Relaxed structures from a DFT study of these cases:
- MoO2Cl2 adsorbed on a full inhibitor layer of butylphosphonic acid (bound by BuPO3H2 → PC4H10O3* + ½ H2; 5.9 per nm²) on bare Mo(110)
- the reaction [C4H9O3P]H* + MoO2Cl2 → [C4H9O3P]MoOCl2(OH)* at a full inhibitor layer of butylphosphonic acid (bound by BuPO3H2 → PC4H10O3* + ½ H2; 5.9 per nm²) on bare Mo(110)
- the reaction MoO2Cl2 → MoOCl2* + O* at a full inhibitor layer of butylphosphonic acid (bound by BuPO3H2 → PC4H10O3* + ½ H2; 5.9 per nm²) on bare Mo(110)
- the reaction MoO2Cl2 → MoO2Cl* + Cl* at a full inhibitor layer of butylphosphonic acid (bound by BuPO3H2 → PC4H10O3* + ½ H2; 5.9 per nm²) on bare Mo(110)
- MoO2Cl2 adsorbed on a full inhibitor layer of butylphosphonic acid (bound by BuPO3H2 → PC4H10O3* + ½ H2; 5.9 per nm²), less one molecule per cell, on bare Mo(110)
- the reaction MoO2Cl2 → MoO2Cl* + Cl* at a full inhibitor layer of butylphosphonic acid (bound by BuPO3H2 → PC4H10O3* + ½ H2; 5.9 per nm²), less one molecule per cell, on bare Mo(110)
- the reaction [C4H9O3P]H* + MoO2Cl2 → [C4H9O3P]MoO2Cl* + HCl at a full inhibitor layer of butylphosphonic acid (bound by BuPO3H2 → PC4H10O3* + ½ H2; 5.9 per nm²), less one molecule per cell, on bare Mo(110)

They can include metastable forms and reference structures, such as a clean host or a free molecule. Learned potentials proposed many of the starting structures, and made any amorphous part.

A slab (C36Cl2H90Mo89O29P9), relaxed in r2SCAN+rVV10 with the first 44 atoms held:
255
Lattice="12.9631 0 0 -6.1003 11.8623 0 0 0 32.5" pbc="T T F"
Mo 6.482 0 6
Mo 9.15 0.539 6
Mo 11.819 1.078 6
Mo 1.525 1.618 6
Mo 4.194 2.157 6
Mo 6.863 2.696 6
Mo 9.532 3.235 6
Mo -0.762 3.774 6
Mo 1.906 4.314 6
Mo 4.575 4.853 6
Mo 7.244 5.392 6
Mo -3.05 5.931 6
Mo -0.381 6.47 6
Mo 2.288 7.01 6
Mo 4.957 7.549 6
Mo 7.625 8.088 6
Mo -2.669 8.627 6
Mo 0 9.166 6
Mo 2.669 9.706 6
Mo 5.338 10.245 6
Mo -4.957 10.784 6
Mo -2.288 11.323 6
Mo 0 0 8.223
Mo 2.669 0.539 8.223
Mo 5.338 1.078 8.223
Mo 8.007 1.618 8.223
Mo 10.676 2.157 8.223
Mo 0.381 2.696 8.223
Mo 3.05 3.235 8.223
Mo 5.719 3.774 8.223
Mo 8.388 4.314 8.223
Mo -1.906 4.853 8.223
Mo 0.763 5.392 8.223
Mo 3.431 5.931 8.223
Mo 6.1 6.47 8.223
Mo 8.769 7.01 8.223
Mo -1.525 7.549 8.223
Mo 1.144 8.088 8.223
Mo 3.813 8.627 8.223
Mo 6.482 9.166 8.223
Mo -3.813 9.706 8.223
Mo -1.144 10.245 8.223
Mo 1.525 10.784 8.223
Mo 4.194 11.323 8.223
Mo 9.525 3.233 10.448
Mo 7.245 5.379 10.442
Mo -0.399 6.467 10.437
Mo 2.284 6.99 10.44
Mo 7.629 8.098 10.448
Mo -2.673 8.621 10.448
Mo 2.668 9.722 10.433
Mo 5.352 10.252 10.437
Mo -2.292 11.341 10.429
Mo 6.488 0.003 10.456
Mo 9.145 0.533 10.486
Mo 11.821 1.084 10.451
Mo 1.53 1.623 10.455
Mo 4.202 2.166 10.467
Mo 6.859 2.691 10.466
Mo -0.765 3.77 10.453
Mo 1.91 4.316 10.483
Mo 4.568 4.854 10.458
Mo -3.047 5.931 10.476
Mo 4.964 7.546 10.451
Mo -0.004 9.16 10.453
Mo -4.961 10.783 10.478
Mo 6.089 6.477 12.544
Mo 1.113 8.069 12.517
Mo 3.849 8.645 12.484
Mo -1.132 10.245 12.513
Mo 2.678 0.593 12.619
Mo 5.325 1.059 12.634
Mo 8.035 1.553 12.603
Mo 10.691 2.176 12.617
Mo 0.383 2.657 12.645
Mo 3.023 3.308 12.61
Mo 5.735 3.789 12.629
Mo 8.394 4.249 12.648
Mo -1.95 4.903 12.584
Mo 0.73 5.41 12.596
Mo 8.762 7.015 12.579
Mo -3.804 9.718 12.598
Mo 4.205 11.311 12.615
Mo -6.066 11.822 12.583
Mo 3.442 5.951 12.715
Mo -1.51 7.561 12.749
Mo 6.47 9.142 12.731
Mo 1.523 10.735 12.716
O -1.171 9.088 14.401
O 7.85 0.163 14.507
O 3.721 7.646 14.459
O 6.192 7.701 14.513
O 1.315 9.139 14.507
O 6.737 10.504 14.472
O 3.115 4.723 14.595
O -1.842 6.268 14.593
O 2.802 1.115 14.74
O 10.806 2.38 14.728
O 0.664 5.21 14.737
O 8.684 6.773 14.75
O 5.285 0.924 14.831
O 0.34 2.357 14.786
O 8.313 3.737 14.752
O 5.798 3.814 14.775
O -3.817 9.954 14.815
O 4.134 11.409 14.83
P 0.028 9.301 15.347
H 2.596 7.21 15.377
P 4.943 7.92 15.378
H 4.669 10.159 15.376
H -0.21 11.515 15.376
H 1.629 0.628 15.526
H -0.469 4.688 15.524
P 1.973 5.166 15.525
H 7.63 6.113 15.473
P -2.97 6.702 15.544
P -5.096 10.436 15.515
P 8.97 0.042 15.556
P 4.031 1.269 15.64
H 9.656 2.046 15.568
P -0.916 2.604 15.603
H 4.697 3.3 15.561
P 7.079 4.027 15.595
H -3.037 8.863 15.559
O 4.852 9.341 15.967
O -0.061 10.71 15.976
O -0.972 4.062 16.144
O 7.109 5.493 16.1
O 2.213 6.602 16.079
O -4.964 11.851 16.139
O 9.138 1.441 16.203
O 4.126 2.716 16.181
O -2.739 8.108 16.164
H -0.326 7.3 16.591
H 4.62 5.942 16.659
H 7.267 8.469 16.744
H 9.599 4.706 16.786
C 0.038 8.298 16.843
H 2.29 9.92 16.803
H 11.616 0.654 16.894
H 6.683 2.081 16.893
H 1.542 3.241 16.862
C 4.931 6.961 16.895
H -2.541 11.176 16.922
C 9.932 5.712 17.04
C 7.649 9.455 17.005
C 2.664 10.912 17.047
C 11.98 1.657 17.128
C 7.017 3.094 17.127
C 1.901 4.25 17.065
H 1.089 8.159 17.097
C 3.92 0.317 17.159
H 5.975 6.873 17.19
H -1.986 5.599 17.334
H -4.28 9.282 17.319
H 0.056 1.526 17.436
H 2.946 4.134 17.356
H 3.706 10.758 17.352
H 4.954 0.19 17.491
H 8.054 2.993 17.453
H 3.11 7.728 17.824
H -1.715 9.157 17.8
H 5.162 3.869 17.949
H 5.852 10.239 17.937
H 2.09 1.136 17.995
H 10.17 2.506 17.983
H 0.091 5.059 17.954
H 8.109 6.46 17.957
H 0.868 11.68 17.979
C 4.153 7.54 18.077
C -0.689 8.896 18.053
C 1.141 4.919 18.214
C 9.158 6.308 18.217
C 6.906 10.089 18.18
C 1.925 11.548 18.221
C 3.122 0.95 18.299
C 11.197 2.289 18.281
C 6.196 3.711 18.26
H -0.198 9.825 18.347
H 8.429 0.685 18.409
H 1.556 5.912 18.399
H 4.583 8.503 18.363
H -5.638 11.078 18.382
H 6.603 4.694 18.511
H -3.394 7.289 18.464
H 3.556 1.921 18.554
H -1.311 3.246 18.552
H 3.816 5.609 18.949
H -1.108 6.97 18.912
H 10.745 0.402 19.201
H 5.85 1.819 19.217
H 8.882 4.4 19.174
C -0.697 7.933 19.234
H 6.657 8.217 19.216
H 0.871 3.07 19.28
C 4.224 6.578 19.255
H 1.728 9.682 19.297
H -3.404 10.936 19.255
C 9.251 5.398 19.438
C 7.035 9.223 19.429
C 3.135 0.042 19.523
C 11.185 1.363 19.491
C 6.221 2.813 19.492
C 1.24 4.081 19.486
H 5.275 6.388 19.503
C 2.061 10.708 19.489
H 0.33 7.727 19.555
H -2.657 5.263 19.704
H 8.098 9.092 19.666
H 12.218 1.14 19.783
H 7.262 2.662 19.803
H 2.297 3.962 19.754
H 3.121 10.628 19.759
H -1.926 11.691 19.8
H -2.525 8.684 20.122
H 2.439 7.29 20.253
H 9.394 2.168 20.407
H 4.365 3.502 20.377
H -0.58 4.8 20.418
H 7.426 6.069 20.399
C -1.494 8.465 20.415
H 5.247 9.948 20.422
H 0.223 11.41 20.392
H 1.353 0.841 20.464
C 3.488 7.085 20.479
C 8.484 5.932 20.638
C 6.31 9.805 20.633
C 2.398 0.637 20.713
C 10.429 1.941 20.677
C 5.412 3.359 20.659
C 0.48 4.682 20.66
C 1.279 11.297 20.654
H 3.927 8.016 20.847
H -1.052 9.384 20.804
H 7.759 0.423 20.922
H 0.865 5.667 20.929
H 6.723 10.778 20.909
H 2.851 1.581 21.024
H 10.889 2.87 21.022
H 5.793 4.326 20.995
H 8.876 6.901 20.956
H -1.513 7.747 21.236
H 3.513 6.359 21.294
H 10.408 1.244 21.517
H 5.436 2.677 21.511
H 0.551 4.046 21.544
H 8.548 5.251 21.488
H 6.385 9.151 21.503
H 1.337 10.66 21.535
H -3.69 11.823 21.57
O 1.017 8.138 22.273
Cl 3.633 9.756 23.358
Mo 2.053 8.127 23.618
O 2.788 6.615 23.798
Cl 0.886 8.672 25.486

A slab (C36Cl2H90Mo89O29P9), relaxed in r2SCAN+rVV10 with the first 44 atoms held:
255
Lattice="12.9631 0 0 -6.1003 11.8623 0 0 0 32.5" pbc="T T F"
Mo 6.482 0 6
Mo 9.15 0.539 6
Mo 11.819 1.078 6
Mo 1.525 1.618 6
Mo 4.194 2.157 6
Mo 6.863 2.696 6
Mo 9.532 3.235 6
Mo -0.762 3.774 6
Mo 1.906 4.314 6
Mo 4.575 4.853 6
Mo 7.244 5.392 6
Mo -3.05 5.931 6
Mo -0.381 6.47 6
Mo 2.288 7.01 6
Mo 4.957 7.549 6
Mo 7.625 8.088 6
Mo -2.669 8.627 6
Mo 0 9.166 6
Mo 2.669 9.706 6
Mo 5.338 10.245 6
Mo -4.957 10.784 6
Mo -2.288 11.323 6
Mo 0 0 8.223
Mo 2.669 0.539 8.223
Mo 5.338 1.078 8.223
Mo 8.007 1.618 8.223
Mo 10.676 2.157 8.223
Mo 0.381 2.696 8.223
Mo 3.05 3.235 8.223
Mo 5.719 3.774 8.223
Mo 8.388 4.314 8.223
Mo -1.906 4.853 8.223
Mo 0.763 5.392 8.223
Mo 3.431 5.931 8.223
Mo 6.1 6.47 8.223
Mo 8.769 7.01 8.223
Mo -1.525 7.549 8.223
Mo 1.144 8.088 8.223
Mo 3.813 8.627 8.223
Mo 6.482 9.166 8.223
Mo -3.813 9.706 8.223
Mo -1.144 10.245 8.223
Mo 1.525 10.784 8.223
Mo 4.194 11.323 8.223
Mo 1.523 1.62 10.449
Mo 4.56 4.851 10.442
Mo 7.245 5.374 10.435
Mo 2.281 7.002 10.443
Mo 7.632 8.094 10.441
Mo 2.666 9.725 10.421
Mo 5.352 10.248 10.44
Mo -2.291 11.331 10.438
Mo 6.495 0.013 10.463
Mo 9.163 0.549 10.473
Mo 11.823 1.081 10.455
Mo 4.192 2.155 10.455
Mo 6.856 2.689 10.474
Mo 9.521 3.229 10.468
Mo -0.764 3.771 10.45
Mo 1.91 4.316 10.476
Mo -3.038 5.936 10.464
Mo -0.384 6.479 10.453
Mo 4.96 7.543 10.451
Mo -2.668 8.625 10.451
Mo -0.01 9.16 10.461
Mo -4.962 10.777 10.478
Mo 6.097 6.452 12.522
Mo 3.829 8.639 12.486
Mo 2.673 0.571 12.616
Mo 5.325 1.048 12.629
Mo 10.712 2.17 12.626
Mo 3.012 3.301 12.593
Mo 5.685 3.776 12.597
Mo 8.412 4.264 12.605
Mo -1.942 4.896 12.584
Mo 0.745 5.413 12.582
Mo 8.781 7.007 12.564
Mo 1.143 8.109 12.58
Mo -3.81 9.7 12.607
Mo -1.108 10.223 12.553
Mo 1.52 10.823 12.586
Mo 4.215 11.311 12.61
Mo -6.069 11.801 12.584
Mo 8.006 1.618 12.7
Mo 0.388 2.65 12.654
Mo 3.447 5.953 12.733
Mo -1.527 7.551 12.743
Mo 6.473 9.118 12.723
O 3.764 7.496 14.365
O 6.232 7.608 14.471
O -1.198 9.011 14.453
O 6.7 10.445 14.478
O 1.74 11.848 14.54
O 8.156 3.235 14.573
O 3.115 4.71 14.587
O -1.825 6.238 14.59
O 2.779 0.896 14.734
O 0.682 5.259 14.742
O 8.677 6.579 14.722
O 5.268 0.723 14.818
O 0.359 2.33 14.789
O 10.817 2.334 14.763
O 5.696 3.696 14.751
O 1.226 8.522 14.779
O -3.867 9.883 14.832
O 4.142 11.251 14.8
P 4.95 7.749 15.316
H 7.727 5.779 15.406
H 4.674 9.973 15.354
H -0.117 11.247 15.4
H 1.595 0.531 15.546
H 4.608 3.136 15.517
P 7.026 3.69 15.513
H -0.429 4.678 15.502
P 1.991 5.168 15.53
P -2.982 6.611 15.533
H 1.967 7.333 15.536
H -3.144 8.787 15.535
P -0.046 9.027 15.476
P -5.148 10.363 15.533
P 4.013 1.072 15.62
H 9.745 1.852 15.587
P -0.892 2.586 15.614
P 2.889 11.727 15.555
O 4.83 9.154 15.944
O 0.046 10.479 16.023
O 4.061 2.53 16.136
O -0.938 4.053 16.123
O 7.281 5.116 16.053
O 2.224 6.579 16.148
O -2.841 8.028 16.145
O 9.215 1.243 16.221
O -5.022 11.776 16.164
H 4.623 5.741 16.55
H 6.588 1.747 16.815
H 1.614 3.182 16.78
H 9.643 4.608 16.786
C 4.996 6.736 16.801
H -0.504 7.102 16.808
H 7.203 8.394 16.767
H 2.337 9.719 16.771
H 11.667 0.647 16.925
H -2.556 10.995 16.921
C 6.948 2.754 17.038
C 1.953 4.188 17.026
C 9.944 5.626 17.035
H 6.053 6.591 17.025
C -0.159 8.114 17.028
C 7.593 9.378 17.022
C 2.703 10.711 17.031
C 3.922 0.133 17.148
C 12.012 1.658 17.151
H 7.988 2.632 17.343
H 3.004 4.072 17.297
H 0.892 7.989 17.309
H -4.335 9.2 17.331
H 3.747 10.565 17.327
H -1.98 5.548 17.355
H 0.087 1.55 17.471
H -1.141 11.856 17.462
H 3.268 7.595 17.81
H 5.133 3.575 17.912
H 8.08 6.361 17.884
H 2.113 0.975 18.004
H 10.173 2.472 17.978
H 0.15 4.942 17.975
C 4.3 7.331 18.033
H -1.932 8.923 17.986
H 5.8 10.14 17.977
H 0.916 11.471 18
C 6.175 3.403 18.187
C 1.204 4.787 18.214
C 9.118 6.201 18.187
C -0.886 8.731 18.222
C 6.864 10.021 18.2
C 1.973 11.317 18.225
C 3.148 0.785 18.295
C 11.203 2.285 18.289
H 4.801 8.259 18.315
H 6.61 4.381 18.407
H 7.261 11.026 18.37
H 8.496 0.438 18.45
H 3.593 1.757 18.527
H 1.62 5.77 18.451
H -3.447 7.18 18.468
H -0.435 9.698 18.461
H -1.333 3.256 18.552
H 3.851 5.422 18.914
H 8.785 4.284 19.101
H 10.784 0.4 19.233
H 5.819 1.538 19.197
H 0.928 2.887 19.181
C 4.331 6.362 19.207
H -1.209 6.831 19.182
H 1.703 9.426 19.22
H 6.687 8.171 19.298
H -3.376 10.789 19.285
C 6.233 2.526 19.433
C 1.321 3.879 19.43
C 9.154 5.274 19.397
H 5.37 6.101 19.436
C -0.802 7.815 19.44
C 2.112 10.417 19.448
C 11.201 1.376 19.513
C 7.046 9.192 19.468
C -2.928 11.759 19.533
H 7.282 2.351 19.699
H 2.382 3.727 19.663
H 10.192 5.123 19.715
H 0.251 7.639 19.695
H 8.117 9.093 19.678
H 3.178 10.255 19.653
H 12.238 1.18 19.813
H -1.887 11.544 19.801
H 2.615 7.188 20.246
H 7.3 5.964 20.284
H 9.385 2.136 20.422
H 4.446 3.307 20.384
H -0.464 4.584 20.441
H -2.589 8.56 20.411
H 1.408 0.733 20.479
C 3.655 6.92 20.45
H 5.271 9.907 20.491
H 0.371 11.17 20.496
C 5.497 3.123 20.623
C 0.599 4.433 20.644
C 8.344 5.804 20.568
C -1.538 8.37 20.649
C 2.451 0.512 20.722
C 10.43 1.957 20.689
C 6.344 9.798 20.674
C 1.433 10.99 20.682
H 4.162 7.821 20.802
H 5.938 4.077 20.92
H 1.013 5.398 20.944
H 8.743 6.758 20.918
H 6.738 10.791 20.901
H 7.982 0.083 20.967
H 2.919 1.451 21.026
H 10.851 2.911 21.013
H -1.099 9.313 20.982
H 3.656 6.196 21.267
H 8.371 5.115 21.412
H 10.444 1.282 21.547
H 5.53 2.457 21.487
H 0.68 3.756 21.497
H -1.508 7.669 21.484
H 1.512 10.314 21.535
H 6.469 9.178 21.563
H -3.642 11.703 21.582
O -2.105 5.251 22.409
Cl 0.578 6.547 23.733
Mo -1.216 5.144 23.851
Cl -0.417 3.026 24.101
O -2.179 5.552 25.173

A slab (C36Cl2H90Mo89O29P9, net moment 0.4 μB), relaxed in r2SCAN+rVV10 with the first 44 atoms held:
255
Lattice="12.9631 0 0 -6.1003 11.8623 0 0 0 32.5" pbc="T T F"
Mo 6.482 0 6
Mo 9.15 0.539 6
Mo 11.819 1.078 6
Mo 1.525 1.618 6
Mo 4.194 2.157 6
Mo 6.863 2.696 6
Mo 9.532 3.235 6
Mo -0.762 3.774 6
Mo 1.906 4.314 6
Mo 4.575 4.853 6
Mo 7.244 5.392 6
Mo -3.05 5.931 6
Mo -0.381 6.47 6
Mo 2.288 7.01 6
Mo 4.957 7.549 6
Mo 7.625 8.088 6
Mo -2.669 8.627 6
Mo 0 9.166 6
Mo 2.669 9.706 6
Mo 5.338 10.245 6
Mo -4.957 10.784 6
Mo -2.288 11.323 6
Mo 0 0 8.223
Mo 2.669 0.539 8.223
Mo 5.338 1.078 8.223
Mo 8.007 1.618 8.223
Mo 10.676 2.157 8.223
Mo 0.381 2.696 8.223
Mo 3.05 3.235 8.223
Mo 5.719 3.774 8.223
Mo 8.388 4.314 8.223
Mo -1.906 4.853 8.223
Mo 0.763 5.392 8.223
Mo 3.431 5.931 8.223
Mo 6.1 6.47 8.223
Mo 8.769 7.01 8.223
Mo -1.525 7.549 8.223
Mo 1.144 8.088 8.223
Mo 3.813 8.627 8.223
Mo 6.482 9.166 8.223
Mo -3.813 9.706 8.223
Mo -1.144 10.245 8.223
Mo 1.525 10.784 8.223
Mo 4.194 11.323 8.223
Mo 7.245 5.379 10.441
Mo -0.398 6.467 10.437
Mo 2.284 6.99 10.44
Mo 4.964 7.547 10.45
Mo 7.63 8.098 10.447
Mo -2.672 8.621 10.448
Mo 2.668 9.723 10.433
Mo 5.352 10.253 10.437
Mo -2.292 11.342 10.428
Mo 6.489 0.003 10.456
Mo 9.147 0.534 10.487
Mo 11.82 1.084 10.45
Mo 1.53 1.625 10.45
Mo 4.203 2.166 10.466
Mo 6.859 2.691 10.466
Mo 9.525 3.234 10.45
Mo -0.764 3.768 10.454
Mo 1.909 4.316 10.482
Mo 4.568 4.854 10.458
Mo -3.045 5.932 10.474
Mo -0.003 9.16 10.453
Mo -4.96 10.783 10.477
Mo 6.091 6.478 12.544
Mo 1.113 8.069 12.517
Mo 3.85 8.645 12.483
Mo -1.131 10.245 12.513
Mo 2.681 0.592 12.622
Mo 5.325 1.058 12.634
Mo 8.035 1.555 12.607
Mo 10.692 2.177 12.621
Mo 0.384 2.655 12.648
Mo 3.021 3.305 12.609
Mo 5.733 3.789 12.626
Mo 8.394 4.252 12.647
Mo -1.949 4.903 12.584
Mo 0.731 5.409 12.596
Mo 8.764 7.015 12.578
Mo -3.803 9.718 12.599
Mo 4.205 11.312 12.617
Mo -6.064 11.825 12.576
Mo 3.443 5.951 12.714
Mo -1.509 7.56 12.749
Mo 6.47 9.143 12.729
Mo 1.525 10.736 12.717
O -1.167 9.086 14.4
O 7.853 0.163 14.508
O 3.725 7.642 14.455
O 6.196 7.702 14.508
O 1.318 9.137 14.507
O 6.739 10.505 14.467
O 3.114 4.721 14.592
O -1.84 6.271 14.592
O 2.803 1.116 14.739
O 10.81 2.391 14.732
O 8.304 3.72 14.739
O 0.666 5.216 14.736
O 8.686 6.773 14.747
O 5.285 0.923 14.83
O 0.341 2.366 14.787
O 5.792 3.816 14.773
O -3.815 9.958 14.813
O 4.138 11.413 14.827
P 0.031 9.299 15.348
H 2.599 7.21 15.375
P 4.946 7.919 15.375
H 4.672 10.159 15.371
H -0.207 11.513 15.375
H 1.632 0.632 15.521
H -0.467 4.696 15.527
P 1.975 5.167 15.525
H 7.636 6.107 15.467
P -2.968 6.705 15.543
P -5.095 10.44 15.512
P 8.975 0.044 15.556
P 4.032 1.268 15.641
H 9.662 2.049 15.568
P -0.912 2.612 15.608
H 4.693 3.301 15.56
P 7.076 4.02 15.59
H -3.037 8.866 15.557
O 4.853 9.34 15.961
O -0.058 10.709 15.975
O -0.966 4.069 16.149
O 7.116 5.486 16.094
O 2.219 6.603 16.078
O -4.967 11.856 16.133
O 9.143 1.442 16.201
O 4.125 2.715 16.181
O -2.739 8.111 16.161
H -0.323 7.298 16.593
H 4.627 5.941 16.656
H 7.269 8.472 16.741
H 9.601 4.708 16.784
C 0.04 8.297 16.844
H 2.296 9.921 16.803
H 11.622 0.66 16.896
H 6.683 2.075 16.889
H 1.546 3.243 16.865
C 4.939 6.96 16.891
H -2.544 11.175 16.921
C 9.933 5.715 17.038
C 7.649 9.459 17.002
C 2.67 10.913 17.047
C 11.984 1.664 17.132
C 7.016 3.089 17.122
C 1.904 4.253 17.066
H 1.091 8.159 17.099
C 3.919 0.315 17.158
H 5.983 6.872 17.184
H -1.985 5.603 17.334
H -4.279 9.287 17.317
H 0.06 1.533 17.44
H 8.054 2.989 17.447
H 2.95 4.138 17.355
H 3.711 10.76 17.351
H 4.952 0.186 17.491
H 3.118 7.727 17.822
H -1.714 9.159 17.797
H 5.162 3.868 17.945
H 5.852 10.242 17.933
H 2.089 1.136 17.996
H 10.173 2.512 17.986
H 0.095 5.066 17.957
H 8.108 6.463 17.954
H 0.874 11.684 17.976
C 4.162 7.539 18.075
C -0.688 8.897 18.053
C 1.146 4.923 18.216
C 9.157 6.309 18.215
C 6.906 10.093 18.177
C 1.93 11.55 18.22
C 3.122 0.949 18.298
C 11.2 2.294 18.285
C 6.197 3.707 18.255
H -0.196 9.826 18.346
H 8.435 0.685 18.41
H 1.563 5.916 18.401
H 4.592 8.502 18.36
H -5.639 11.083 18.379
H 6.606 4.689 18.506
H -3.394 7.29 18.464
H 3.557 1.921 18.552
H -1.308 3.25 18.558
H 3.823 5.609 18.948
H -1.107 6.972 18.915
H 10.746 0.405 19.2
H 5.843 1.816 19.213
H 8.878 4.401 19.169
C -0.698 7.937 19.236
H 6.658 8.222 19.215
H 0.878 3.073 19.281
C 4.233 6.578 19.253
H 1.729 9.683 19.293
H -3.405 10.937 19.257
C 9.248 5.397 19.434
C 7.036 9.228 19.427
C 3.135 0.043 19.524
C 11.186 1.365 19.493
C 6.22 2.808 19.486
C 1.245 4.086 19.487
H 5.285 6.387 19.499
C 2.061 10.709 19.488
H 0.327 7.734 19.564
H -2.66 5.26 19.7
H 8.099 9.098 19.662
H 12.219 1.141 19.784
H 7.261 2.653 19.794
H 2.301 3.968 19.756
H 3.119 10.629 19.764
H -1.926 11.692 19.8
H -2.533 8.688 20.114
H 2.451 7.295 20.254
H 9.396 2.169 20.41
H 4.371 3.509 20.376
H -0.578 4.8 20.419
H 7.424 6.069 20.396
C -1.502 8.47 20.412
H 5.249 9.956 20.42
H 0.217 11.41 20.38
H 1.355 0.847 20.465
C 3.5 7.088 20.478
C 8.482 5.931 20.635
C 6.312 9.812 20.63
C 1.272 11.296 20.648
C 2.399 0.639 20.713
C 10.43 1.941 20.68
C 5.417 3.361 20.654
C 0.483 4.685 20.661
H 3.942 8.018 20.842
H -1.063 9.391 20.801
H 7.751 0.42 20.923
H 0.865 5.671 20.93
H 6.726 10.785 20.905
H 2.854 1.582 21.025
H 10.891 2.868 21.029
H 5.805 4.327 20.985
H 8.875 6.898 20.955
H -1.523 7.755 21.234
H 3.526 6.364 21.294
H 10.407 1.24 21.517
H 5.442 2.683 21.509
H 0.556 4.05 21.546
H 8.545 5.247 21.484
H 6.387 9.159 21.501
H 1.324 10.655 21.527
H -3.69 11.825 21.57
O 1.001 8.137 22.248
Cl 3.63 9.762 23.311
Mo 2.045 8.133 23.59
O 2.776 6.621 23.797
Cl 0.895 8.726 25.46
